Relaxed structures: Ag3Sn with Pd on 9 of 18 Ag sites and Ga on 2 of 6 Sn sites

The cell and atoms relaxed within their starting symmetry. The learned potential PET-MAD chose the sites of any additives.

The crystal (Ag9Ga2Pd9Sn4), relaxed in r2SCAN:
24
Lattice="6.3728 0.1422 -0.2303 3.0636 7.2684 0.3232 0.246 2.2095 8.8647" pbc="T T T"
Sn 5.579 3.398 0.689
Ag 2.378 3.412 0.775
Ag 3.822 1.019 1.433
Ag 0.996 0.956 1.482
Ag 5.508 5.841 2.38
Sn 2.328 5.807 2.568
Pd 7.262 3.621 2.904
Pd 3.961 3.534 3.054
Ag 5.696 1.503 3.496
Ga 2.459 1.54 3.916
Pd 7.099 6.715 4.456
Pd 4.093 6.615 4.632
Sn 5.69 4.4 5.12
Ag 2.459 4.363 5.239
Pd 4.166 2.186 5.779
Pd 0.935 2.083 5.975
Sn 8.779 7.238 6.608
Ag 5.719 7.185 6.798
Pd 7.382 4.936 7.325
Pd 4.107 5.002 7.382
Ga 2.708 2.837 7.796
Ag 5.732 2.908 8.029
Pd 7.263 8.027 8.914
Ag 4.185 7.988 8.96
